Relaxed structures: monolayer MoSi2N4 on Re(10-10)

The learned potential PET-MAD placed the sheet on the contact. DFT then relaxed the sheet and the contact's outer planes.

The sheet on a slab of the contact (Mo15N60Re72Si30), relaxed in r2SCAN+rVV10:
177
Lattice="0 5.0044 0 -21.6696 -2.5022 0 0 0 31.4012" pbc="T T F"
Re -15.65 -1.529 6.74
Re -13.243 -0.139 6.74
Re -3.612 0.417 6.74
Re -20.466 0.695 6.74
Re -10.835 1.251 6.74
Re -1.204 1.807 6.74
Re -18.058 2.085 6.74
Re -8.427 2.641 6.74
Re -6.019 4.031 6.74
Re -20.466 -1.807 7.425
Re -10.835 -1.251 7.425
Re -18.058 -0.417 7.425
Re -8.427 0.139 7.425
Re -15.65 0.973 7.425
Re -6.019 1.529 7.425
Re -13.243 2.363 7.425
Re -3.612 2.919 7.425
Re -1.204 4.309 7.425
Re -14.446 -0.834 9.02
Re -4.816 -0.278 9.02
Re -12.039 0.556 9.02
Re -2.408 1.112 9.02
Re -19.262 1.39 9.02
Re -9.631 1.946 9.02
Re 0 2.502 9.02
Re -16.854 2.78 9.02
Re -7.223 3.336 9.02
Re -19.262 -1.112 9.81
Re -9.631 -0.556 9.81
Re 0 0 9.81
Re -16.854 0.278 9.81
Re -7.223 0.834 9.81
Re -14.446 1.668 9.81
Re -4.816 2.224 9.81
Re -12.039 3.058 9.81
Re -2.408 3.614 9.81
Re -15.65 -1.529 11.444
Re -13.243 -0.139 11.444
Re -3.612 0.417 11.444
Re -20.466 0.695 11.444
Re -10.835 1.251 11.444
Re -1.204 1.807 11.444
Re -18.058 2.085 11.444
Re -8.427 2.641 11.444
Re -6.019 4.031 11.444
Re -20.466 -1.807 12.24
Re -10.835 -1.251 12.24
Re -18.058 -0.417 12.24
Re -8.427 0.139 12.24
Re -15.65 0.973 12.24
Re -6.019 1.529 12.24
Re -13.243 2.363 12.24
Re -3.612 2.919 12.24
Re -1.204 4.309 12.24
Re -14.446 -0.839 13.823
Re -4.807 -0.254 13.805
Re -21.661 -0.003 13.806
Re -12.046 0.562 13.839
Re -2.414 1.101 13.799
Re -19.267 1.363 13.81
Re -9.622 1.976 13.824
Re -16.853 2.768 13.835
Re -7.23 3.344 13.808
Re -19.302 -1.161 14.537
Re -9.601 -0.505 14.512
Re -0.059 0.012 14.548
Re -16.893 0.266 14.507
Re -14.457 1.664 14.505
Re -4.814 2.28 14.549
Re -12.01 3.061 14.506
Re -7.156 0.824 14.554
Re -2.394 3.568 14.574
N -2.223 3.074 17.424
N -19.528 -1.921 17.488
N -9.482 0.526 17.531
N -6.597 0.544 17.465
N -20.98 0.574 17.507
N -18.082 0.567 17.531
N -3.68 0.558 17.483
N -0.755 0.565 17.455
N -10.923 3.039 17.55
N -8.039 3.038 17.534
N -5.133 3.042 17.456
N -12.353 0.54 17.586
N -15.215 0.559 17.563
N -13.784 3.045 17.576
N -16.651 3.065 17.569
Si -2.224 1.393 17.934
Si -3.682 3.891 17.945
Si -20.985 -1.094 17.973
Si -18.089 -1.099 18.024
Si -19.537 1.405 17.987
Si -16.653 1.404 18.046
Si -10.914 1.371 18.04
Si -8.037 1.373 18.004
Si -5.133 1.375 17.963
Si -9.473 3.869 18.035
Si -6.587 3.873 17.968
Si -0.766 3.9 17.956
Si -15.218 -1.11 18.052
Si -12.351 -1.12 18.065
Si -13.779 1.384 18.071
N -20.994 -1.111 19.707
N -19.544 1.403 19.725
N -8.021 1.374 19.736
N -5.134 1.381 19.695
N -2.219 1.395 19.673
N -6.568 3.886 19.706
N -3.676 3.881 19.68
N -0.782 3.895 19.689
N -18.107 -1.104 19.755
N -15.219 -1.107 19.787
N -12.344 -1.119 19.795
N -16.66 1.394 19.777
N -13.784 1.389 19.799
N -10.9 1.384 19.776
N -9.468 3.881 19.764
Mo -5.117 -0.287 20.941
Mo -3.672 2.217 20.928
Mo -0.782 2.225 20.937
Mo -2.229 4.725 20.927
Mo -19.562 -0.271 20.974
Mo -16.671 -0.273 21.017
Mo -13.783 -0.278 21.039
Mo -10.895 -0.283 21.023
Mo -8.005 -0.289 20.98
Mo -21.007 2.227 20.952
Mo -18.117 2.231 20.998
Mo -15.227 2.229 21.032
Mo -12.337 2.221 21.034
Mo -9.451 2.215 21.004
Mo -6.563 2.216 20.958
N -21.017 -1.11 22.198
N -18.13 -1.106 22.241
N -19.575 1.395 22.218
N -7.993 1.38 22.225
N -5.109 1.381 22.186
N -2.229 1.386 22.173
N -9.438 3.885 22.247
N -6.549 3.883 22.203
N -3.668 3.884 22.175
N -0.79 3.892 22.182
N -15.234 -1.108 22.275
N -12.334 -1.114 22.277
N -16.682 1.396 22.261
N -13.784 1.392 22.28
N -10.885 1.386 22.265
Si -21.016 -1.114 23.934
Si -5.109 1.381 23.922
Si -2.228 1.383 23.91
Si -6.551 3.884 23.939
Si -3.668 3.883 23.911
Si -0.788 3.888 23.918
Si -18.129 -1.108 23.976
Si -15.234 -1.107 24.008
Si -12.335 -1.11 24.01
Si -19.573 1.392 23.953
Si -16.682 1.395 23.994
Si -13.785 1.394 24.013
Si -10.887 1.389 23.999
Si -7.994 1.384 23.959
Si -9.439 3.889 23.981
N -6.545 0.547 24.436
N -3.666 0.545 24.409
N -0.791 0.549 24.416
N -21.021 0.553 24.43
N -5.105 3.047 24.419
N -2.228 3.049 24.409
N -19.579 -1.945 24.451
N -18.134 0.561 24.471
N -15.237 0.564 24.502
N -12.334 0.56 24.504
N -9.434 0.553 24.476
N -16.687 3.065 24.489
N -13.786 3.065 24.507
N -10.883 3.059 24.494
N -7.988 3.052 24.456

The sheet on a slab of the contact (Mo15N60Re90Si30), relaxed in r2SCAN+rVV10:
195
Lattice="0 5.0044 0 -21.6696 -2.5022 0 0 0 33.8175" pbc="T T F"
Re -14.446 -0.834 6.763
Re -4.816 -0.278 6.763
Re -12.039 0.556 6.763
Re -2.408 1.112 6.763
Re -19.262 1.39 6.763
Re -9.631 1.946 6.763
Re 0 2.502 6.763
Re -16.854 2.78 6.763
Re -7.223 3.336 6.763
Re -19.262 -1.112 7.455
Re -9.631 -0.556 7.455
Re 0 0 7.455
Re -16.854 0.278 7.455
Re -7.223 0.834 7.455
Re -14.446 1.668 7.455
Re -4.816 2.224 7.455
Re -12.039 3.058 7.455
Re -2.408 3.614 7.455
Re -15.65 -1.529 9.04
Re -13.243 -0.139 9.04
Re -3.612 0.417 9.04
Re -20.466 0.695 9.04
Re -10.835 1.251 9.04
Re -1.204 1.807 9.04
Re -18.058 2.085 9.04
Re -8.427 2.641 9.04
Re -6.019 4.031 9.04
Re -20.466 -1.807 9.835
Re -10.835 -1.251 9.835
Re -18.058 -0.417 9.835
Re -8.427 0.139 9.835
Re -15.65 0.973 9.835
Re -6.019 1.529 9.835
Re -13.243 2.363 9.835
Re -3.612 2.919 9.835
Re -1.204 4.309 9.835
Re -14.446 -0.834 11.452
Re -4.816 -0.278 11.452
Re -12.039 0.556 11.452
Re -2.408 1.112 11.452
Re -19.262 1.39 11.452
Re -9.631 1.946 11.452
Re 0 2.502 11.452
Re -16.854 2.78 11.452
Re -7.223 3.336 11.452
Re -19.262 -1.112 12.245
Re -9.631 -0.556 12.245
Re 0 0 12.245
Re -16.854 0.278 12.245
Re -7.223 0.834 12.245
Re -14.446 1.668 12.245
Re -4.816 2.224 12.245
Re -12.039 3.058 12.245
Re -2.408 3.614 12.245
Re -15.65 -1.529 13.859
Re -13.243 -0.139 13.859
Re -3.612 0.417 13.859
Re -20.466 0.695 13.859
Re -10.835 1.251 13.859
Re -1.204 1.807 13.859
Re -18.058 2.085 13.859
Re -8.427 2.641 13.859
Re -6.019 4.031 13.859
Re -20.466 -1.807 14.659
Re -10.835 -1.251 14.659
Re -18.058 -0.417 14.659
Re -8.427 0.139 14.659
Re -15.65 0.973 14.659
Re -6.019 1.529 14.659
Re -13.243 2.363 14.659
Re -3.612 2.919 14.659
Re -1.204 4.309 14.659
Re -14.449 -0.843 16.246
Re -4.816 -0.274 16.225
Re -12.038 0.553 16.234
Re -2.396 1.131 16.223
Re -19.259 1.389 16.226
Re -9.635 1.951 16.246
Re -0.007 2.49 16.218
Re -16.864 2.76 16.225
Re -7.21 3.358 16.233
Re -9.606 -0.555 16.927
Re -16.881 0.244 16.948
Re -7.203 0.872 16.932
Re -14.473 1.66 16.924
Re -12.045 3.057 16.925
Re -19.303 -1.103 16.952
Re -4.768 2.213 16.961
Re -21.661 2.466 16.973
Re -2.411 3.656 16.955
N -20.032 -0.57 19.897
N -17.137 -0.556 19.93
N -21.497 1.939 19.87
N -18.588 1.941 19.946
N -4.2 1.913 19.902
N -1.284 1.926 19.922
N -2.737 4.411 19.894
N -14.26 -0.573 20.004
N -11.392 -0.592 20.008
N -8.529 -0.597 19.981
N -5.643 -0.597 19.967
N -15.692 1.934 19.968
N -12.824 1.925 19.998
N -9.96 1.908 20.017
N -7.087 1.895 19.963
Si -20.042 -2.239 20.398
Si -4.191 0.238 20.405
Si -21.499 0.258 20.376
Si -18.593 0.273 20.415
Si -1.287 0.255 20.386
Si -5.641 2.742 20.437
Si -2.738 2.744 20.401
Si -17.145 2.772 20.428
Si -9.958 0.247 20.496
Si -7.078 0.233 20.466
Si -15.698 0.267 20.462
Si -12.826 0.256 20.486
Si -8.521 2.739 20.473
Si -14.262 2.77 20.483
Si -11.387 2.751 20.503
N -20.057 -2.244 22.132
N -4.174 0.249 22.142
N -1.282 0.246 22.121
N -21.495 0.261 22.115
N -18.601 0.257 22.148
N -2.739 2.749 22.133
N -9.951 0.248 22.226
N -7.074 0.245 22.196
N -15.714 0.262 22.193
N -12.826 0.26 22.222
N -5.627 2.742 22.17
N -17.152 2.77 22.165
N -14.268 2.761 22.213
N -11.392 2.756 22.232
N -8.507 2.751 22.208
Mo -21.505 -1.414 23.368
Mo -18.613 -1.41 23.393
Mo -15.723 -1.407 23.436
Mo -20.058 1.09 23.378
Mo -17.169 1.096 23.414
Mo -5.612 1.079 23.414
Mo -2.724 1.081 23.379
Mo -7.057 3.583 23.437
Mo -4.17 3.584 23.394
Mo -1.279 3.585 23.368
Mo -12.834 -1.409 23.467
Mo -14.278 1.094 23.454
Mo -11.39 1.089 23.472
Mo -8.502 1.084 23.455
Mo -9.944 3.588 23.466
N -20.066 -2.247 24.623
N -4.157 0.247 24.639
N -1.276 0.248 24.614
N -21.506 0.252 24.614
N -18.623 0.257 24.639
N -2.717 2.749 24.623
N -7.046 0.248 24.68
N -15.736 0.261 24.679
N -12.839 0.259 24.71
N -9.941 0.253 24.71
N -5.601 2.748 24.659
N -17.181 2.763 24.659
N -14.288 2.762 24.697
N -11.39 2.759 24.714
N -8.492 2.753 24.698
Si -20.064 -2.251 26.359
Si -21.505 0.249 26.351
Si -4.158 0.247 26.375
Si -1.276 0.247 26.351
Si -18.622 0.254 26.374
Si -15.735 0.259 26.413
Si -12.84 0.26 26.443
Si -9.942 0.257 26.443
Si -7.047 0.251 26.414
Si -2.717 2.749 26.359
Si -17.179 2.759 26.394
Si -14.288 2.762 26.43
Si -11.391 2.761 26.447
Si -8.494 2.756 26.431
Si -5.602 2.751 26.394
N -21.506 1.915 26.849
N -1.274 1.913 26.848
N -20.067 -0.585 26.857
N -17.185 -0.578 26.89
N -14.292 -0.573 26.926
N -11.391 -0.573 26.942
N -8.49 -0.578 26.926
N -5.596 -0.585 26.89
N -18.627 1.921 26.871
N -15.74 1.928 26.909
N -12.842 1.93 26.937
N -9.94 1.927 26.937
N -7.042 1.92 26.91
N -4.153 1.914 26.872
N -2.713 4.415 26.857
